Relaxed structures: Im-3m Cr(100) on Fm-3m Cu(100)

4 cells of Cr(100) on 5 of Cu(100), with [001] along [01-3]; the film is strained by −4.4% and −4.4% in the plane and +4.8% along its normal. The learned potential PET-MAD placed the film on the substrate, for up to three pairs of terminations. DFT then relaxed up to 6 Å on each side of the interface, with the rest of the substrate held and the rest of the film rigid, and the same atoms of each slab alone.

The interface (Cr32Cu35), relaxed in r2SCAN+rVV10:
67
Lattice="2.5239 5.0479 0 -5.0479 2.5239 0 0 0 38.4" pbc="T T F"
Cu -2.524 2.523 7.527
Cu 0 2.523 7.527
Cu -2.524 5.047 7.527
Cu 0 5.047 7.527
Cu -2.524 7.57 7.527
Cu -1.263 1.261 9.245
Cu -3.787 3.784 9.245
Cu -1.263 3.784 9.245
Cu 1.261 3.784 9.245
Cu -1.263 6.308 9.245
Cu 0.001 0.001 11.023
Cu -2.523 2.525 11.023
Cu 0.001 2.525 11.023
Cu -2.523 5.049 11.023
Cu 0.001 5.049 11.023
Cu -1.262 1.262 12.777
Cu -3.786 3.786 12.777
Cu -1.262 3.786 12.777
Cu 1.262 3.786 12.777
Cu -1.262 6.31 12.777
Cu 0.005 2.55 14.543
Cu 0.026 5.043 14.544
Cu -2.55 5.054 14.544
Cu -2.529 7.545 14.545
Cu -2.525 2.524 14.569
Cu -1.193 1.24 16.276
Cu -3.856 3.811 16.276
Cu -1.238 3.854 16.274
Cu -1.285 6.239 16.279
Cu 1.261 3.788 16.507
Cu -2.524 2.528 17.725
Cu -0.352 3.102 18.402
Cu -3.093 4.703 18.398
Cu 0.57 5.405 18.401
Cu -2.175 7.011 18.397
Cr 0.001 1.268 20.138
Cr -2.523 2.531 20.146
Cr -1.262 5.055 20.139
Cr 1.264 3.792 20.254
Cr -0.633 3.158 21.634
Cr -3.151 4.42 21.635
Cr 0.629 5.689 21.634
Cr -1.889 6.951 21.635
Cr 0.001 1.269 23.137
Cr -2.523 2.531 23.142
Cr -1.261 5.054 23.137
Cr 1.263 3.793 23.151
Cr -0.63 3.162 24.633
Cr -3.154 4.423 24.633
Cr 0.632 5.686 24.633
Cr -1.892 6.947 24.633
Cr 0.001 1.269 26.115
Cr -2.523 2.531 26.115
Cr 1.263 3.793 26.115
Cr -1.261 5.055 26.115
Cr -0.63 3.162 27.661
Cr -3.154 4.424 27.661
Cr 0.632 5.686 27.661
Cr -1.892 6.948 27.661
Cr 0.001 1.269 29.207
Cr -2.523 2.531 29.207
Cr 1.263 3.793 29.207
Cr -1.261 5.055 29.207
Cr -0.63 3.162 30.753
Cr -3.154 4.424 30.753
Cr 0.632 5.686 30.753
Cr -1.892 6.948 30.753

The strained slab of Im-3m Cr(100) alone (Cr32), relaxed in r2SCAN+rVV10:
32
Lattice="2.5239 5.0479 0 -5.0479 2.5239 0 0 0 24" pbc="T T F"
Cr 0 1.272 6.72
Cr -2.524 2.534 6.72
Cr 1.262 3.796 6.72
Cr -1.262 5.058 6.72
Cr -0.631 3.165 8.239
Cr -3.155 4.427 8.239
Cr 0.631 5.689 8.239
Cr -1.893 6.951 8.239
Cr 0 1.272 9.766
Cr -2.524 2.534 9.766
Cr 1.262 3.796 9.766
Cr -1.262 5.058 9.766
Cr -0.631 3.165 11.27
Cr -3.155 4.427 11.27
Cr 0.631 5.689 11.27
Cr -1.893 6.951 11.27
Cr 0 1.272 12.773
Cr -2.524 2.534 12.773
Cr 1.262 3.796 12.773
Cr -1.262 5.058 12.773
Cr -0.631 3.165 14.319
Cr -3.155 4.427 14.319
Cr 0.631 5.689 14.319
Cr -1.893 6.951 14.319
Cr 0 1.272 15.866
Cr -2.524 2.534 15.866
Cr 1.262 3.796 15.866
Cr -1.262 5.058 15.866
Cr -0.631 3.165 17.412
Cr -3.155 4.427 17.412
Cr 0.631 5.689 17.412
Cr -1.893 6.951 17.412
